Relaxed point defects in Sb4Se3S3 (Pmc21)

Each is one defect in a periodic cell, named by the atoms that it adds and removes. Nearby atoms may have rearranged, and its site needn't be the most stable one. Unless it was free, the lattice is the bulk crystal's, which may come from another functional.

Sn in place of one Sb atom (S18Sb23Se18Sn, charge +1), relaxed in r2SCAN+rVV10:
60
Lattice="0 11.4071 0 0 0 11.6107 11.7391 0 0" pbc="T T T"
Se 7.491 6.878 0.189
Se 3.733 7.095 0.27
Se 11.548 7.069 0.311
S 5.655 2.285 0.946
S 1.77 2.242 1.017
S 9.643 2.291 1.058
Sb 1.767 8.943 1.345
Sb 5.633 9.023 1.355
Sb 9.641 9.119 1.419
Se 3.741 10.833 2.123
Se 11.556 10.85 2.128
Se 7.649 10.895 2.168
S 2.13 5.06 3.065
S 6.042 5.067 3.051
S 10.038 5.069 3.161
Sb 4.17 3.316 3.657
Sb 8.105 3.359 3.726
Sb 0.301 3.291 3.757
S 8.039 7.828 4.024
S 0.18 7.901 4.024
S 4.099 7.868 3.975
Se 2.17 1.313 4.687
Se 6.074 1.405 4.765
Se 9.962 1.41 4.8
Sb 2.142 6.619 5.066
Sb 6.055 6.592 5.076
Sb 9.971 6.634 5.144
Sb 4.085 10.401 5.687
Sb 8.004 10.443 5.763
Sb 0.188 10.457 5.75
Se 4.056 4.266 6.107
Se 8.005 4.368 6.127
Se 0.325 4.226 6.25
S 2.113 9.186 6.81
S 6.031 9.153 6.795
S 9.959 9.222 6.879
Sn 2.273 2.359 7.105
Sb 6.089 2.386 7.181
Sb 9.998 2.428 7.204
Se 4.115 0.533 7.871
Se 8 0.555 7.945
Se 0.286 0.684 7.943
S 5.663 6.392 8.687
S 1.736 6.403 8.785
S 9.62 6.354 8.854
S 3.202 3.297 9.382
Sb 7.621 8.089 9.44
Sb 3.642 8.15 9.482
Sb 11.494 8.073 9.505
S 11.446 3.537 9.788
S 7.687 3.599 9.802
Se 1.766 10.038 10.579
Se 9.53 9.978 10.58
Se 5.706 10.05 10.563
Sb 1.713 4.744 10.71
Sb 5.799 4.998 10.723
Sb 9.593 4.828 10.923
Sb 3.727 0.941 11.531
Sb 7.644 1.018 11.599
Sb 11.559 1.07 11.552

Sn in place of one Sb atom (S36Sb47Se36Sn, charge -1), relaxed in r2SCAN+rVV10:
120
Lattice="0 11.4071 -11.6107 0 11.4071 11.6107 11.7391 11.4071 0" pbc="T T T"
S 1.955 13.667 -10.602
Sb 9.778 20.439 -10.223
Se 0 10.868 -9.487
S 5.934 16.512 -8.637
Sb 0.048 14.685 -7.88
Sb 3.855 14.687 -7.883
S 0.018 7.886 -7.664
S 7.883 19.321 -7.64
Se 5.856 12.807 -6.834
Se 1.956 12.912 -6.808
Se 9.795 24.214 -6.827
Sb 1.954 17.974 -6.579
Sb 5.862 17.961 -6.594
Sb 9.792 18.043 -6.575
Sb 7.828 21.763 -5.878
Sb 0.007 10.455 -5.794
Sb 3.915 10.453 -5.793
Se 3.963 15.847 -5.56
Se 11.689 27.255 -5.558
Se 7.841 15.776 -5.543
S 9.783 20.546 -4.787
S 5.877 20.568 -4.762
S 1.958 9.177 -4.742
Sb 5.869 13.75 -4.407
Sb 9.786 25.16 -4.399
Sn 1.959 13.985 -4.255
Se 7.824 11.954 -3.694
Se 7.823 23.364 -3.691
Se 3.94 11.966 -3.634
Se 11.709 23.373 -3.632
S 1.952 6.344 -2.757
S 1.952 17.731 -2.769
S 5.873 17.741 -2.755
S 9.779 17.749 -2.762
S 9.771 29.149 -2.755
Sb 3.902 8.073 -2.103
Sb 3.908 19.463 -2.118
Sb 7.818 19.478 -2.114
Sb 11.734 19.482 -2.104
Sb 11.726 30.873 -2.117
S 3.929 14.963 -1.798
S 7.827 14.952 -1.816
S 11.735 14.958 -1.824
S 7.82 26.36 -1.814
S 11.721 26.369 -1.797
Se 1.955 10.009 -1.015
Se 5.862 10.008 -1.013
Se 1.953 21.42 -1.038
Se 5.86 21.417 -1.035
Se 9.784 21.419 -1.016
Sb 1.949 4.807 -0.733
Sb 1.952 16.235 -0.721
Sb 5.872 16.215 -0.716
Sb 9.777 16.219 -0.736
Sb 5.862 27.627 -0.732
Sb 9.769 27.625 -0.718
Sb 0 1.007 -0.064
Sb 0.001 12.412 -0.055
Sb 3.919 12.411 -0.051
Sb 7.833 12.422 -0.063
Sb 3.918 23.821 -0.061
Sb 7.824 23.828 -0.067
Se 3.91 7.068 0.301
Se 0.001 18.467 0.285
Se 3.908 18.467 0.285
Se 7.829 18.487 0.294
Se 11.737 18.478 0.3
Se 7.818 29.893 0.294
S 1.956 13.653 1.031
S 5.874 13.651 1.036
S 9.78 13.657 1.026
S 5.87 25.064 1.026
S 9.777 25.056 1.032
Sb 1.954 9.022 1.405
Sb 5.871 9 1.393
Sb 1.956 20.438 1.379
Sb 5.874 20.439 1.388
Sb 9.779 20.412 1.39
Se 3.914 10.858 2.133
Se 7.828 10.861 2.12
Se 3.908 22.275 2.125
Se 7.818 22.269 2.119
Se 11.733 22.266 2.131
S 1.954 5.05 3.012
S 1.954 16.465 3.021
S 5.855 16.49 3.011
S 9.721 16.509 2.978
S 9.798 27.897 3.009
Sb 3.919 14.73 3.688
Sb 7.835 14.819 3.659
Sb 11.726 26.138 3.686
Sb 7.81 26.225 3.654
S 3.888 19.289 3.945
S 3.922 7.858 3.962
S 7.766 19.318 3.974
S 11.729 19.265 3.965
Se 1.957 12.793 4.776
Se 5.864 12.798 4.768
Se 9.787 24.198 4.763
Sb 1.951 18.024 5.016
Sb 5.849 18.042 5.039
Sb 9.785 17.959 5.02
Sb 7.832 21.76 5.729
Sb 0.002 10.399 5.756
Sb 3.922 10.402 5.759
Se 0.004 15.738 6.083
Se 3.908 15.741 6.084
Se 7.813 15.779 6.072
S 1.96 9.158 6.838
S 5.871 20.544 6.824
S 9.778 20.569 6.847
Sb 1.957 13.81 7.177
Sb 5.873 13.808 7.162
Sb 9.782 25.208 7.156
Se 3.914 11.97 7.93
Se 11.736 23.375 7.928
S 5.866 17.747 8.85
Sb 7.814 19.478 9.497
S 3.91 14.96 9.788
Se 9.785 21.417 10.575

Sn in place of one Sb atom (S36Sb47Se36Sn, atomic moments summing to 0.7 μB), relaxed in r2SCAN+rVV10:
120
Lattice="0 11.4071 -11.6107 0 11.4071 11.6107 11.7391 11.4071 0" pbc="T T T"
S 1.952 13.65 -10.607
Sb 9.783 20.41 -10.244
Se 11.732 22.248 -9.503
S 5.857 16.479 -8.578
Sb 0.005 14.713 -7.926
Sb 3.885 14.705 -7.928
S 7.809 19.275 -7.626
S 11.726 19.278 -7.633
Se 1.949 12.744 -6.971
Se 5.872 12.8 -6.842
Se 9.772 24.206 -6.839
Sb 1.949 18.002 -6.566
Sb 5.856 18 -6.561
Sb 9.771 18.003 -6.556
Sb 0.006 10.402 -5.866
Sb 3.911 10.407 -5.869
Sb 7.828 21.795 -5.866
Se 0.022 15.729 -5.511
Se 3.885 15.722 -5.516
Se 7.811 15.752 -5.529
S 1.959 9.16 -4.783
S 5.866 20.56 -4.785
S 9.787 20.565 -4.778
Sn 1.955 13.773 -4.553
Sb 5.859 13.784 -4.426
Sb 9.788 25.191 -4.424
Se 0.005 11.975 -3.684
Se 3.898 11.977 -3.682
Se 7.823 11.959 -3.695
Se 7.82 23.368 -3.697
S 1.953 6.323 -2.79
S 1.953 17.742 -2.782
S 5.867 17.733 -2.795
S 9.781 17.73 -2.788
S 9.778 29.138 -2.789
Sb 3.905 8.053 -2.127
Sb 3.911 19.468 -2.13
Sb 7.821 19.461 -2.129
Sb 11.734 19.461 -2.129
Sb 11.728 30.876 -2.132
S 3.905 14.94 -1.851
S 0.005 14.939 -1.848
S 7.825 14.936 -1.838
S 11.736 14.936 -1.841
S 7.828 26.342 -1.835
Se 1.955 10 -1.044
Se 5.864 9.998 -1.04
Se 1.954 21.405 -1.041
Se 5.876 21.407 -1.04
Se 9.783 21.406 -1.042
Sb 1.952 4.795 -0.764
Sb 1.953 16.202 -0.768
Sb 5.861 16.21 -0.77
Sb 9.779 16.206 -0.762
Sb 5.867 27.614 -0.76
Sb 9.783 27.615 -0.763
Sb 0.002 12.416 -0.065
Sb 3.911 12.413 -0.064
Sb 7.824 12.412 -0.057
Sb 11.733 12.407 -0.069
Sb 3.917 23.814 -0.07
Sb 7.829 23.821 -0.057
Se 3.909 7.045 0.272
Se -0.001 18.459 0.268
Se 3.908 18.457 0.269
Se 7.828 18.453 0.27
Se 11.736 18.452 0.271
Se 7.82 29.859 0.27
S 9.779 13.649 1.026
S 1.953 13.653 1.022
S 5.861 13.654 1.021
S 5.865 25.056 1.026
S 9.784 25.061 1.022
Sb 1.954 9.004 1.365
Sb 5.865 9.001 1.368
Sb 1.954 20.41 1.37
Sb 5.866 20.406 1.368
Sb 9.785 20.411 1.368
Se 0 10.846 2.107
Se 3.907 10.844 2.107
Se 7.818 10.84 2.113
Se 3.916 22.246 2.107
Se 7.824 22.247 2.112
S 1.95 5.054 3.029
S 1.952 16.483 3.026
S 5.871 16.487 3.025
S 9.786 16.484 3.03
S 9.773 27.895 3.022
Sb 3.911 14.753 3.678
Sb 7.829 14.759 3.681
Sb 7.811 26.166 3.678
Sb 11.727 26.16 3.676
S 3.902 7.867 3.971
S 3.91 19.278 3.98
S 7.824 19.276 3.985
S 11.733 19.272 3.972
Se 1.951 12.811 4.762
Se 5.873 12.811 4.767
Se 9.774 24.215 4.765
Sb 1.947 18.01 5.05
Sb 5.862 18.002 5.059
Sb 9.777 18.001 5.051
Sb 0.004 10.391 5.738
Sb 3.917 10.393 5.737
Sb 7.829 21.796 5.743
Se 3.909 15.761 6.076
Se 7.831 15.756 6.084
Se 11.737 27.168 6.076
S 1.96 9.156 6.824
S 5.867 20.568 6.832
S 9.788 20.56 6.827
Sb 1.955 13.802 7.173
Sb 5.865 13.805 7.174
Sb 9.783 25.209 7.171
Se -0.001 11.962 7.909
Se 3.906 11.962 7.911
S 5.863 17.728 8.821
Sb 7.815 19.46 9.482
S 3.916 14.936 9.771
Se 9.77 21.405 10.568

One interstitial H atom (HS18Sb24Se18, charge +1), loosely relaxed in r2SCAN+rVV10:
61
Lattice="0 11.4071 0 0 0 11.6107 11.7391 0 0" pbc="T T T"
Se 3.909 7.017 0.266
Se 7.817 7.043 0.266
Se 11.737 7.057 0.292
S 9.86 2.248 0.938
S 1.956 2.231 0.986
S 5.911 2.275 1.024
Sb 1.989 8.953 1.39
Sb 9.764 8.956 1.386
Sb 5.882 9.15 1.424
Se 3.908 10.883 2.124
Se 7.84 10.89 2.117
Se 0.004 10.789 2.185
S 1.973 5.073 3.006
S 5.878 5.069 3.026
S 9.781 5.073 3.006
Sb 0.007 3.345 3.633
Sb 3.929 3.334 3.665
Sb 7.824 3.33 3.662
S 0.023 7.86 3.97
S 3.944 7.875 3.966
S 7.841 7.875 3.964
Se 1.949 1.391 4.731
Se 5.87 1.403 4.744
Se 9.792 1.384 4.726
Sb 1.971 6.583 5.04
Sb 5.886 6.594 5.045
Sb 9.799 6.582 5.038
Sb 3.883 10.366 5.732
Sb 7.806 10.369 5.726
Sb 11.715 10.371 5.768
Se 11.736 4.364 6.019
Se 3.907 4.337 6.068
Se 7.827 4.332 6.064
S 1.928 9.132 6.843
S 9.735 9.137 6.839
S 5.832 9.153 6.836
Sb 1.965 2.352 7.137
Sb 5.861 2.404 7.144
Sb 9.755 2.352 7.132
Se 11.73 0.539 7.919
Se 3.902 0.557 7.898
Se 7.816 0.555 7.894
H 0.021 4.481 8.711
S 1.961 6.343 8.842
S 5.867 6.335 8.821
S 9.763 6.362 8.834
Sb 3.951 8.066 9.473
Sb 7.779 8.08 9.475
Sb 11.737 8.116 9.51
S 11.686 3.604 9.747
S 3.905 3.555 9.798
S 7.787 3.555 9.785
Se 1.972 9.999 10.6
Se 5.863 9.995 10.563
Se 9.783 10.01 10.599
Sb 5.854 4.78 10.87
Sb 2.064 4.939 10.925
Sb 9.643 4.937 10.901
Sb 3.929 1.068 11.537
Sb 7.871 1.065 11.518
Sb 0.042 0.789 11.609

One interstitial H atom (HS18Sb24Se18, charge -1), loosely relaxed in r2SCAN+rVV10:
61
Lattice="0 11.4071 0 0 0 11.6107 11.7391 0 0" pbc="T T T"
Se 0.01 7.096 0.293
Se 3.92 7.11 0.278
Se 7.854 7.077 0.281
S 2.021 2.287 0.988
S 5.929 2.302 1.01
S 9.842 2.282 1.012
Sb 5.914 9.063 1.343
Sb 2.01 9.146 1.384
Sb 9.817 9.078 1.357
Se 3.985 10.928 2.036
Se 0.021 10.934 2.108
Se 7.847 10.908 2.115
S 1.969 5.083 3.024
S 9.793 5.078 3.007
S 5.856 5.092 3.088
Sb 3.929 3.329 3.727
Sb 7.744 3.318 3.707
Sb 11.681 3.323 3.673
S 0.002 7.847 4.014
S 3.98 7.808 3.961
S 7.829 7.854 3.961
H 2.038 9.907 4.024
Se 9.791 1.457 4.732
Se 1.953 1.423 4.782
Se 5.87 1.447 4.754
Sb 1.891 6.439 5.094
Sb 9.788 6.484 5.07
Sb 3.467 10.087 5.057
Sb 5.948 6.627 5.179
Sb 7.786 10.159 5.72
Sb 11.669 10.206 5.709
Se 0.001 4.432 6.03
Se 3.892 4.348 6.12
Se 7.848 4.377 6.076
S 1.886 9.147 6.832
S 6.056 8.978 6.899
S 9.75 9.075 6.888
Sb 2.013 2.254 7.248
Sb 5.806 2.303 7.222
Sb 9.744 2.307 7.182
Se 3.931 0.545 7.907
Se 7.824 0.532 7.881
Se 11.709 0.5 7.889
S 9.809 6.348 8.811
S 1.964 6.361 8.834
S 5.859 6.348 8.861
Sb 7.728 8.097 9.444
Sb 3.872 8.124 9.492
Sb 11.691 8.089 9.501
S 3.916 3.598 9.842
S 7.816 3.594 9.806
S 11.735 3.572 9.787
Se 5.895 10.035 10.524
Se 1.977 10.07 10.554
Se 9.804 10.069 10.564
Sb 1.918 4.861 10.887
Sb 5.917 4.894 10.943
Sb 9.781 4.877 10.859
Sb 3.954 1.219 11.372
Sb 0.03 1.059 11.493
Sb 7.869 1.076 11.528

One interstitial Cl atom (ClS18Sb24Se18, charge -1), relaxed in r2SCAN+rVV10:
61
Lattice="0 11.4071 0 0 0 11.6107 11.7391 0 0" pbc="T T T"
Se 0.019 7.17 0.105
Se 3.875 7.028 0.249
Se 7.875 7.022 0.244
S 2.124 2.223 0.909
S 9.667 2.199 0.892
S 5.908 2.284 1.023
Cl 0.001 4.295 1.155
Sb 1.96 9.009 1.295
Sb 9.811 9.007 1.291
Sb 5.883 8.933 1.353
Se 3.96 10.815 2.082
Se 7.803 10.806 2.079
Se 0.006 10.881 2.097
S 5.868 5.109 3.112
S 2.048 5.124 3.243
S 9.693 5.123 3.24
Sb 3.928 3.378 3.756
Sb 7.806 3.376 3.752
Sb 0 3.475 3.78
S 3.943 7.885 4.047
S 7.849 7.892 4.042
S 0.027 7.811 4.074
Se 1.96 1.389 4.787
Se 5.863 1.379 4.809
Se 9.766 1.401 4.781
Sb 5.891 6.666 5.133
Sb 9.777 6.652 5.248
Sb 1.995 6.647 5.254
Sb 3.899 10.448 5.703
Sb 7.781 10.442 5.711
Sb 11.708 10.436 5.684
Se 3.928 4.309 6.181
Se 7.79 4.315 6.175
Se 11.726 4.41 6.226
S 1.919 9.228 6.806
S 5.83 9.186 6.84
S 9.737 9.215 6.808
Sb 1.935 2.372 7.193
Sb 5.846 2.374 7.232
Sb 9.748 2.377 7.193
Se 3.885 0.521 7.92
Se 7.821 0.523 7.927
Se 11.718 0.533 7.891
S 1.941 6.367 8.718
S 9.807 6.363 8.737
S 5.859 6.332 8.792
Sb 11.734 8.128 9.332
Sb 3.907 8.046 9.449
Sb 7.805 8.042 9.452
S 11.711 3.501 9.62
S 3.964 3.492 9.674
S 7.746 3.509 9.669
Se 5.874 9.888 10.539
Se 1.977 10.07 10.522
Se 9.776 10.066 10.519
Sb 1.915 4.747 10.747
Sb 5.845 4.738 10.802
Sb 9.762 4.747 10.76
Sb 0.021 1.007 11.515
Sb 4.01 0.98 11.507
Sb 7.767 0.959 11.498

One interstitial Cl atom (ClS18Sb24Se18, charge +1), loosely relaxed in r2SCAN+rVV10:
61
Lattice="0 11.4071 0 0 0 11.6107 11.7391 0 0" pbc="T T T"
Se 0.002 7.027 0.209
Se 7.843 7.038 0.201
Se 3.944 6.949 0.375
S 9.841 2.265 0.922
S 2.004 2.247 0.961
S 5.923 2.248 0.957
Sb 9.8 9.032 1.189
Sb 5.934 9.014 1.317
Sb 1.989 9.009 1.365
Se 11.737 10.859 2.041
Se 3.943 10.838 2.099
Se 7.867 10.873 2.068
S 1.888 5.078 2.916
S 9.714 5.062 2.927
S 5.804 5.115 2.958
Sb 3.884 3.273 3.546
Sb 7.707 3.387 3.516
Sb 11.68 3.31 3.561
Cl 11.356 7.87 3.629
S 7.747 7.863 3.891
S 3.885 7.88 4.024
Se 1.918 1.414 4.644
Se 9.659 1.498 4.648
Se 5.799 1.525 4.675
Sb 9.615 6.474 4.974
Sb 5.849 6.625 5.005
Sb 2.144 6.264 5.07
Sb 11.339 10.626 5.485
Sb 7.658 10.392 5.569
Sb 3.999 10.337 5.679
Se 3.89 4.358 5.949
Se 7.82 4.431 5.943
Se 11.697 4.348 5.972
S 0.942 8.564 6.182
S 9.563 9.285 6.65
S 5.887 9.147 6.805
Sb 1.876 2.381 7.067
Sb 9.693 2.472 7.076
Sb 5.835 2.378 7.155
S 2.477 9.252 7.309
Se 11.688 0.526 7.743
Se 3.942 0.622 7.827
Se 7.751 0.599 7.766
S 9.801 6.347 8.703
S 2.007 6.309 8.768
S 5.879 6.291 8.76
Sb 0.02 8.022 9.427
Sb 7.823 8.044 9.42
Sb 3.954 7.948 9.582
S 3.903 3.512 9.725
S 7.821 3.506 9.672
S 11.733 3.519 9.653
Se 9.797 10.049 10.399
Se 5.9 10.023 10.528
Se 2.002 9.989 10.586
Sb 9.79 4.777 10.73
Sb 1.945 4.774 10.794
Sb 5.876 4.757 10.794
Sb 0.044 0.993 11.481
Sb 3.948 0.97 11.504
Sb 7.862 0.978 11.478

One interstitial Zn atom (S18Sb24Se18Zn, charge +2), relaxed in r2SCAN+rVV10:
61
Lattice="0 11.4071 0 0 0 11.6107 11.7391 0 0" pbc="T T T"
Se 11.72 7.039 0.163
Se 3.9 7.056 0.262
Se 7.837 7.055 0.259
S 1.994 2.296 1.014
S 5.901 2.273 1.037
S 9.814 2.295 1.006
Sb 5.877 8.974 1.33
Sb 1.984 9.11 1.328
Sb 9.765 9.11 1.333
Se 0.002 10.903 2.125
Se 3.916 10.857 2.107
Se 7.821 10.861 2.114
Zn 0.022 6.226 2.445
S 5.869 5.048 3.059
S 1.93 5.09 3.073
S 9.842 5.107 3.059
Sb 4.016 3.263 3.69
Sb 7.714 3.261 3.694
Sb 11.734 3.12 3.786
S 3.944 7.841 4.037
S 7.842 7.839 4.037
S 0.049 7.891 4.033
Se 5.873 1.452 4.714
Se 1.974 1.377 4.795
Se 9.755 1.379 4.788
Sb 5.882 6.567 5.131
Sb 2.035 6.563 5.168
Sb 9.743 6.564 5.164
Sb 3.887 10.282 5.712
Sb 7.794 10.282 5.712
Sb 11.708 10.547 5.759
Se 3.894 4.346 6.057
Se 11.735 4.294 6.111
Se 7.852 4.36 6.053
S 1.896 9.17 6.817
S 9.762 9.174 6.824
S 5.828 9.108 6.857
Sb 5.857 2.324 7.24
Sb 1.956 2.428 7.211
Sb 9.755 2.427 7.209
Se 3.925 0.537 7.87
Se 7.795 0.535 7.871
Se 11.726 0.589 7.948
S 1.939 6.351 8.761
S 5.867 6.351 8.791
S 9.79 6.353 8.755
Sb 0.002 8.082 9.328
Sb 3.921 8.09 9.48
Sb 7.81 8.09 9.477
S 3.905 3.532 9.737
S 7.788 3.528 9.731
S 11.72 3.518 9.734
Se 1.948 10.029 10.513
Se 5.87 10.003 10.55
Se 9.795 10.039 10.522
Sb 1.944 4.804 10.786
Sb 5.858 4.842 10.813
Sb 9.764 4.808 10.781
Sb 7.856 1.047 11.544
Sb 0.024 1.051 11.544
Sb 3.932 1.06 11.544

One interstitial Zn atom (S18Sb24Se18Zn), relaxed in r2SCAN+rVV10:
61
Lattice="0 11.4071 0 0 0 11.6107 11.7391 0 0" pbc="T T T"
Se 3.913 6.993 0.295
Se 7.816 6.992 0.25
Se 11.715 7.028 0.282
S 1.98 2.178 0.924
S 5.884 2.213 0.994
S 9.816 2.197 0.974
Sb 5.879 8.983 1.335
Sb 9.797 8.982 1.333
Sb 1.966 8.955 1.36
Se 0.002 10.823 2.073
Se 3.904 10.814 2.096
Se 7.811 10.839 2.105
S 1.891 4.937 2.853
S 9.674 5.041 3.011
S 5.835 5.118 3.016
Sb 11.608 3.225 3.582
Sb 3.774 3.376 3.588
Sb 7.751 3.419 3.616
S 11.478 7.898 3.92
S 7.829 7.953 3.863
S 3.998 7.948 4.034
Zn 1.168 6.229 4.587
Se 1.905 1.38 4.69
Se 9.717 1.393 4.723
Se 5.82 1.27 4.815
Sb 5.927 6.746 5.001
Sb 9.65 6.703 5.049
Sb 11.576 10.352 5.662
Sb 7.776 10.46 5.724
Sb 3.978 10.633 5.667
Se 11.715 4.349 5.941
Se 3.896 4.246 6.034
Se 7.745 4.258 6.072
Sb 2.893 7.103 6.249
S 9.701 9.102 6.826
S 5.846 9.227 6.792
S 1.853 9.322 6.88
Sb 1.871 2.41 7.097
Sb 9.703 2.39 7.133
Sb 5.824 2.415 7.171
Se 11.671 0.524 7.829
Se 3.84 0.586 7.911
Se 7.825 0.562 7.918
S 5.847 6.277 8.806
S 9.771 6.291 8.791
S 1.907 6.285 8.873
Sb 3.901 7.981 9.487
Sb 7.803 8.002 9.463
Sb 11.697 8.042 9.488
S 11.709 3.476 9.736
S 3.864 3.495 9.759
S 7.788 3.509 9.76
Se 5.868 9.968 10.528
Se 9.76 9.989 10.52
Se 1.949 9.961 10.569
Sb 9.757 4.764 10.822
Sb 1.914 4.64 10.914
Sb 5.837 4.773 10.856
Sb 3.952 0.946 11.5
Sb 11.719 0.914 11.464
Sb 7.828 0.959 11.531

One interstitial Zn atom (S18Sb24Se18Zn, charge +1, atomic moments summing to 0.5 μB), relaxed in r2SCAN+rVV10:
61
Lattice="0 11.4071 0 0 0 11.6107 11.7391 0 0" pbc="T T T"
Se 11.735 6.997 0.199
Se 3.902 7.057 0.253
Se 7.838 7.059 0.256
S 1.994 2.297 1.027
S 5.904 2.272 1.032
S 9.817 2.299 1.025
Sb 5.876 9.015 1.344
Sb 1.961 9.073 1.277
Sb 9.794 9.07 1.281
Se 0.005 10.879 2.117
Se 3.907 10.853 2.099
Se 7.836 10.854 2.107
Zn 0.012 6.227 2.428
S 1.927 5.087 3.128
S 5.87 5.067 3.061
S 9.837 5.092 3.129
Sb 4.007 3.283 3.705
Sb 7.719 3.277 3.703
Sb 11.735 3.133 3.806
S 3.939 7.848 4.044
S 7.851 7.839 4.052
S 0.045 7.872 4.071
Se 5.876 1.461 4.72
Se 1.981 1.379 4.797
Se 9.748 1.386 4.791
Sb 5.883 6.568 5.136
Sb 9.748 6.548 5.226
Sb 2.028 6.577 5.212
Sb 3.937 10.275 5.673
Sb 7.752 10.263 5.675
Sb 11.708 10.496 5.769
Se 11.736 4.285 6.142
Se 3.902 4.356 6.074
Se 7.84 4.369 6.07
S 1.89 9.166 6.823
S 9.758 9.184 6.837
S 5.833 9.094 6.863
Sb 5.854 2.317 7.25
Sb 1.965 2.402 7.217
Sb 9.742 2.406 7.216
Se 3.934 0.517 7.859
Se 7.782 0.521 7.857
Se 11.727 0.585 7.945
S 1.938 6.353 8.734
S 9.787 6.354 8.728
S 5.869 6.354 8.795
Sb 11.734 8.116 9.106
Sb 3.911 8.097 9.476
Sb 7.812 8.096 9.477
S 3.897 3.54 9.747
S 7.801 3.539 9.736
S 11.721 3.532 9.75
Se 1.941 10.041 10.48
Se 9.799 10.05 10.496
Se 5.87 10.01 10.55
Sb 5.858 4.816 10.806
Sb 1.914 4.86 10.797
Sb 9.79 4.86 10.788
Sb 7.872 1.05 11.538
Sb 3.921 1.063 11.535
Sb 0.027 1.059 11.56

One interstitial P atom (PS18Sb24Se18, charge -3), loosely relaxed in r2SCAN+rVV10:
61
Lattice="0 11.4071 0 0 0 11.6107 11.7391 0 0" pbc="T T T"
Se 7.835 6.974 0.237
Se 0.019 7.117 0.236
Se 3.974 7.015 0.255
S 2.021 2.23 0.928
S 9.857 2.23 0.936
S 5.921 2.246 0.973
Sb 9.762 9.079 1.092
Sb 1.949 9.057 1.279
Sb 5.888 9.007 1.439
Se 11.735 10.896 1.886
Se 3.921 10.875 2.11
Se 7.85 10.881 2.089
S 5.79 5.043 3.046
S 10.016 5.018 3.181
S 1.866 5.174 3.19
Sb 0.064 3.325 3.696
Sb 3.929 3.482 3.706
S 10.648 8.409 3.661
Sb 7.912 3.24 3.779
P 1.01 8.674 3.823
S 7.697 7.795 3.97
S 4.126 8.021 3.954
Se 9.769 1.305 4.728
Se 5.901 1.417 4.687
Se 1.989 1.057 4.888
Sb 5.841 6.665 5.085
Sb 10.211 6.565 5.324
Sb 1.618 6.735 5.318
Sb 7.879 10.031 5.635
Sb 4.044 10.232 5.656
Sb 0.267 10.493 5.654
Se 7.877 4.274 6.12
Se 0.071 3.998 6.207
Se 3.844 4.18 6.173
S 9.621 8.911 6.939
S 5.911 8.982 6.873
S 2.037 9.153 6.931
Sb 5.896 2.304 7.147
Sb 9.751 2.223 7.194
Sb 2.009 2.211 7.273
Se 7.785 0.405 7.808
Se 4.062 0.427 7.906
Se 11.708 0.494 8.016
S 5.885 6.296 8.748
S 9.824 6.313 8.817
S 1.989 6.356 8.823
Sb 7.929 8.036 9.374
Sb 0.115 8.146 9.429
Sb 3.987 8.132 9.495
S 3.877 3.538 9.732
S 0.01 3.574 9.733
S 7.852 3.527 9.768
Se 2.005 10.1 10.315
Se 9.78 10.097 10.276
Se 5.896 10.014 10.576
Sb 1.972 4.798 10.832
Sb 5.871 4.877 10.803
Sb 9.76 4.815 10.865
Sb 0.079 1.081 11.331
Sb 3.999 0.958 11.489
Sb 7.861 1.025 11.482

One interstitial P atom (PS18Sb24Se18, charge -1), loosely relaxed in r2SCAN+rVV10:
61
Lattice="0 11.4071 0 0 0 11.6107 11.7391 0 0" pbc="T T T"
Se 7.798 7.09 0.249
Se 11.706 7.181 0.168
Se 3.9 7.07 0.282
S 1.97 2.299 1.026
S 5.878 2.315 1.036
S 9.793 2.275 0.989
Sb 9.769 9.132 1.189
Sb 1.938 9.118 1.354
Sb 5.872 9.053 1.35
Se 7.79 10.915 2.112
Se 11.718 10.91 2.057
Se 3.896 10.888 2.185
S 9.69 4.862 3.093
S 5.954 4.977 3.145
S 2.069 5.105 3.204
S 11.155 7.458 3.258
Sb 7.882 3.147 3.723
Sb 0.129 3.342 3.778
Sb 3.983 3.339 3.755
S 7.801 7.801 3.947
S 4.177 7.807 4.042
P 0.999 8.534 4.029
Se 9.886 1.322 4.814
Se 2.01 1.372 4.838
Se 5.886 1.269 4.873
Sb 9.676 6.529 5.042
Sb 6.01 6.542 5.155
Sb 2.276 6.72 5.239
Sb 0.124 10.423 5.733
Sb 7.892 10.422 5.729
Sb 4.004 10.441 5.822
Se 7.888 4.187 6.11
Se 4.023 4.229 6.194
Se 0.054 4.321 6.166
S 9.898 9.046 6.649
S 5.949 9.153 6.864
S 2.086 9.179 6.966
Sb 9.866 2.338 7.234
Sb 5.93 2.376 7.241
Sb 1.976 2.367 7.271
Se 7.923 0.471 7.926
Se 3.97 0.554 7.984
Se 0.069 0.573 8.074
S 1.929 6.388 8.823
S 5.849 6.353 8.793
S 9.744 6.379 8.788
Sb 7.728 8.073 9.436
Sb 11.682 8.183 9.387
Sb 3.812 8.16 9.512
S 3.854 3.582 9.789
S 7.795 3.57 9.78
S 11.699 3.6 9.792
Se 1.955 10.133 10.438
Se 9.762 10.159 10.386
Se 5.845 10.047 10.558
Sb 5.824 4.875 10.844
Sb 9.739 4.884 10.837
Sb 1.924 4.888 10.859
Sb 0.014 1.081 11.451
Sb 7.814 1.092 11.541
Sb 3.903 1.05 11.597
